Relaxed crystal structures

Co2Si (Amm2), relaxed in r2SCAN:
{"group": "Amm2", "cell": {"a": 2.623, "b": 11.016, "c": 6.664}, "sites": [["Co", "2a", 0, 0, 0], ["Co", "2b", 0.5, 0, 0.3069], ["Co", "4d", 0, 0.1896, 0.4319], ["Co", "4e", 0.5, 0.1312, 0.7726], ["Si", "2a", 0, 0, 0.5917], ["Si", "4e", 0.5, 0.1767, 0.1242]]}

ZrTi2Co3 (P-3m1), relaxed in r2SCAN:
{"group": "P-3m1", "cell": {"a": 4.328, "c": 5.345}, "sites": [["Zr", "1a", 0, 0, 0], ["Co", "1b", 0, 0, 0.5], ["Ti", "2d", "1/3", "2/3", 0.3437], ["Co", "2d", "1/3", "2/3", 0.8184]]}
